Relaxed structures: P4/nmm LaCuOS(102) on I-42d CuInS2(110)

2 cells of LaCuOS(102) on 2 of CuInS2(110), with [010] along [1-10]; the film is strained by −1.9% and −4.3% in the plane and +2.9% along its normal. The learned potential PET-MAD placed the film on the substrate, for up to three pairs of terminations. DFT then relaxed up to 6 Å on each side of the interface, with the rest of the substrate held and the rest of the film rigid, and the same atoms of each slab alone.

The interface (52 Cu, 24 In, 28 La, 28 O and 76 S atoms), relaxed in r2SCAN+rVV10:
208
Lattice="4.4591 6.3681 0 -9.0945 6.3681 0 0 0 57.6" pbc="T T F"
S 1.046 3.769 7.236
S -1.272 10.137 7.236
S -1.075 0.843 7.36
S -3.393 7.211 7.36
Cu -0.854 2.984 8.036
In -5.427 5.997 7.968
In 1.35 5.997 7.968
Cu -3.172 9.352 8.036
Cu -4.719 3.312 9.218
Cu 2.058 3.312 9.218
S -2.435 3.916 9.305
S -4.753 10.284 9.305
In -9.027 6.399 9.385
In -2.251 6.399 9.385
S -6.765 7.344 9.525
S 0.012 7.344 9.525
S -5.639 4.064 11.21
S 1.138 4.064 11.21
In -1.183 3.179 11.319
Cu -5.688 6.367 11.319
Cu 1.089 6.367 11.319
In -3.501 9.547 11.319
S -3.504 7.072 11.445
S 3.273 7.072 11.445
S -6.908 7.072 13.156
S -0.131 7.072 13.156
Cu 0 0 13.269
In -4.547 3.184 13.269
In 2.229 3.184 13.269
Cu -2.318 6.368 13.269
S -2.231 4.072 13.382
S -4.549 10.441 13.382
S -1.072 0.888 15.1
S -3.39 7.256 15.1
Cu -1.159 3.184 15.213
In -5.706 6.368 15.213
In 1.071 6.368 15.213
Cu -3.477 9.552 15.213
S 1.028 3.888 15.325
S -1.29 10.256 15.325
S -2.36 3.888 17.043
S -4.678 10.256 17.043
In 0 0 17.156
Cu -4.547 3.184 17.156
Cu 2.23 3.184 17.156
In -2.318 6.368 17.156
S -6.778 7.256 17.269
S -0.001 7.257 17.269
S -5.619 4.072 18.987
S 1.157 4.073 18.987
In -1.159 3.184 19.1
Cu -5.706 6.368 19.1
Cu 1.071 6.368 19.1
In -3.477 9.552 19.1
S -3.519 7.072 19.212
S 3.257 7.072 19.212
S -6.908 7.072 20.93
S -0.131 7.072 20.93
Cu 0 0 21.043
In -4.547 3.184 21.043
In 2.23 3.184 21.043
Cu -2.318 6.368 21.043
S -2.231 4.072 21.156
S -4.549 10.441 21.156
S -1.072 0.888 22.874
S -3.39 7.256 22.874
Cu -1.159 3.184 22.987
In -5.706 6.368 22.987
In 1.071 6.368 22.987
Cu -3.477 9.552 22.987
S 1.028 3.888 23.099
S -1.29 10.256 23.099
S -2.377 3.919 24.79
S -4.661 10.256 24.813
Cu -4.551 3.213 24.938
In -9.075 6.376 24.944
In -2.333 6.394 24.948
Cu -6.844 9.55 24.919
S -0.02 7.29 25.035
S -6.75 7.263 25.06
S 1.102 4.18 26.65
In -1.153 3.177 26.815
S -5.587 4.122 26.768
Cu 0.995 6.459 26.942
In -3.434 9.571 26.865
Cu -5.726 6.402 26.967
S 3.215 7.094 26.955
S -3.491 7.082 27.061
Cu -1.892 6.236 28.425
In -6.819 9.538 28.562
Cu 0.01 0.109 28.746
S -6.915 7.136 28.764
S -4.58 10.544 28.791
S -2.183 4.028 28.901
S 0.097 7.093 28.899
In -0.198 9.596 28.883
O 1.531 3.771 30.462
O -0.718 0.543 30.649
Cu -5.364 3.829 31.297
La -2.539 1.843 31.426
La -0.358 5.081 31.389
Cu -3.122 7.012 31.416
La -7.915 7.953 31.499
S -4.962 8.293 31.63
La -5.675 11.18 31.584
S -7.173 5.086 31.654
S -3.457 4.86 31.919
S -1.224 8.058 31.969
O -0.596 2.901 32.211
O 1.593 6.038 32.249
Cu -5.329 6.177 32.634
Cu -3.107 9.36 32.654
O -0.633 5.263 33.742
O -2.833 2.061 33.754
Cu -5.186 8.446 33.948
Cu -7.4 5.261 33.97
S -0.155 0.184 34.398
S 2.067 3.378 34.416
La -0.947 3.126 34.626
La -4.662 3.342 34.558
La 1.266 6.295 34.649
La -2.441 6.532 34.564
S -5.509 6.304 34.992
S -3.282 9.492 35.004
O -2.74 4.367 35.397
Cu -7.396 7.631 35.447
O -0.512 7.555 35.401
Cu -5.169 10.815 35.45
Cu -0.382 0.345 36.838
Cu 1.848 3.529 36.838
O -4.963 3.553 36.875
O -2.734 6.737 36.875
S -2.244 1.649 37.416
S -0.014 4.833 37.416
La -6.786 4.823 37.516
La -4.556 8.007 37.516
La -3.075 4.606 37.75
La -0.846 7.79 37.75
S -7.62 7.784 37.846
S -5.391 10.968 37.846
Cu -0.387 2.723 38.43
O -4.901 5.88 38.39
Cu 1.843 5.907 38.43
O -2.671 9.064 38.39
Cu -2.507 1.833 39.815
Cu -0.278 5.018 39.815
O -7.089 5.041 39.852
O -4.859 8.225 39.852
S -4.369 3.137 40.393
S -2.139 6.321 40.393
La -8.911 6.311 40.494
La -6.682 9.495 40.494
La -5.201 6.094 40.727
La -2.971 9.278 40.727
S -0.651 2.904 40.824
S 1.578 6.088 40.824
Cu -2.512 4.212 41.408
O -7.026 7.368 41.367
Cu -0.283 7.396 41.408
O -4.797 10.552 41.367
O -0.12 0.161 42.83
Cu -4.633 3.322 42.793
O 2.11 3.345 42.83
Cu -2.403 6.506 42.793
S -6.494 4.625 43.37
S -4.265 7.809 43.37
La -1.942 1.431 43.471
La 0.287 4.616 43.471
La -7.326 7.582 43.704
La -5.097 10.767 43.704
S -2.777 4.392 43.801
S -0.547 7.576 43.801
O -0.057 2.489 44.345
O 2.172 5.673 44.345
Cu -4.638 5.7 44.385
Cu -2.408 8.884 44.385
O -2.265 1.663 45.795
Cu -6.762 4.813 45.779
O -0.035 4.847 45.795
Cu -4.533 7.997 45.779
S -8.632 6.123 46.28
S -6.402 9.307 46.28
La -4.093 2.943 46.413
La -1.863 6.127 46.413
La -0.364 2.702 46.647
La 1.866 5.886 46.647
S -4.882 5.869 46.771
S -2.652 9.054 46.771
O -2.203 3.992 47.311
Cu -6.733 7.164 47.33
O 0.026 7.177 47.311
Cu -4.503 10.348 47.33
Cu -8.808 6.245 48.622
Cu -6.579 9.43 48.622
O -4.407 3.163 48.779
O -2.177 6.347 48.779
S -1.673 1.25 49.417
S 0.556 4.434 49.417
La -2.504 4.202 49.587
La -6.181 4.406 49.574
La -0.274 7.386 49.587
La -3.952 7.59 49.574
Cu 0.317 2.229 49.724
Cu 2.547 5.413 49.724
S -6.937 7.31 49.686
S -4.707 10.494 49.686
O -4.294 5.456 50.391
O -2.065 8.64 50.391

The strained slab of P4/nmm LaCuOS(102) alone (28 Cu, 28 La, 28 O and 28 S atoms), relaxed in r2SCAN+rVV10:
112
Lattice="4.4591 6.3681 0 -9.0945 6.3681 0 0 0 33.6" pbc="T T F"
O -0.758 0.622 6.965
O 1.471 3.807 6.965
Cu -5.352 3.838 7.662
S -7.187 5.124 7.705
Cu -3.122 7.022 7.662
S -4.957 8.308 7.703
La 1.136 1.669 7.79
La -2.543 1.871 7.809
La 3.366 4.853 7.79
La -0.313 5.056 7.809
S -3.367 4.821 7.947
S -1.137 8.005 7.946
O -0.629 2.904 8.599
O 1.601 6.088 8.6
Cu -5.329 6.196 8.746
Cu -3.099 9.38 8.747
O -2.834 2.076 10.077
Cu -7.4 5.274 10.058
O -0.605 5.26 10.077
Cu -5.171 8.457 10.054
S -0.149 0.197 10.627
S 2.081 3.38 10.628
La -4.677 3.366 10.759
La -2.448 6.55 10.758
La -0.941 3.123 10.98
La 1.288 6.307 10.98
S -5.503 6.317 11.116
S -3.274 9.5 11.116
O -2.769 4.402 11.611
Cu -7.373 7.628 11.626
O -0.539 7.586 11.611
Cu -5.142 10.814 11.624
Cu -0.4 0.371 13.033
Cu 1.829 3.555 13.033
O -4.982 3.579 13.07
O -2.752 6.763 13.07
S -2.262 1.675 13.611
S -0.032 4.859 13.611
La -6.804 4.849 13.711
La -4.575 8.033 13.711
La -3.094 4.632 13.945
La -0.864 7.816 13.945
S -7.639 7.81 14.041
S -5.409 10.994 14.041
Cu -0.405 2.749 14.625
O -4.919 5.906 14.585
Cu 1.824 5.933 14.625
O -2.69 9.09 14.585
Cu -2.526 1.859 16.011
Cu -0.296 5.043 16.011
O -7.107 5.067 16.047
O -4.877 8.251 16.047
S -4.387 3.163 16.588
S -2.158 6.347 16.588
La -8.93 6.337 16.689
La -6.7 9.521 16.689
La -5.219 6.12 16.922
La -2.989 9.304 16.922
S -0.67 2.93 17.019
S 1.56 6.114 17.019
Cu -2.531 4.237 17.603
O -7.044 7.394 17.562
Cu -0.301 7.422 17.603
O -4.815 10.578 17.562
O -0.138 0.187 19.025
Cu -4.651 3.348 18.988
O 2.092 3.371 19.025
Cu -2.421 6.532 18.988
S -6.512 4.651 19.565
S -4.283 7.835 19.565
La -1.96 1.457 19.666
La 0.269 4.641 19.666
La -7.344 7.608 19.899
La -5.115 10.793 19.899
S -2.795 4.418 19.996
S -0.565 7.602 19.996
O -0.075 2.514 20.54
O 2.154 5.698 20.54
Cu -4.656 5.726 20.58
Cu -2.426 8.91 20.58
O -2.283 1.689 21.99
Cu -6.781 4.839 21.974
O -0.053 4.873 21.99
Cu -4.551 8.023 21.974
S -8.65 6.149 22.475
S -6.42 9.333 22.475
La -4.111 2.969 22.608
La -1.881 6.153 22.608
La -0.382 2.728 22.842
La 1.848 5.912 22.842
S -4.9 5.895 22.966
S -2.67 9.079 22.966
O -2.221 4.018 23.506
Cu -6.751 7.19 23.525
O 0.008 7.202 23.506
Cu -4.521 10.374 23.525
Cu -8.826 6.271 24.817
Cu -6.597 9.456 24.817
O -4.425 3.189 24.974
O -2.195 6.373 24.974
S -1.691 1.276 25.612
S 0.538 4.46 25.612
La -2.522 4.228 25.782
La -6.2 4.432 25.769
La -0.293 7.412 25.782
La -3.97 7.616 25.769
Cu 0.299 2.255 25.919
Cu 2.529 5.439 25.919
S -6.955 7.336 25.881
S -4.725 10.52 25.881
O -4.312 5.482 26.586
O -2.083 8.666 26.586
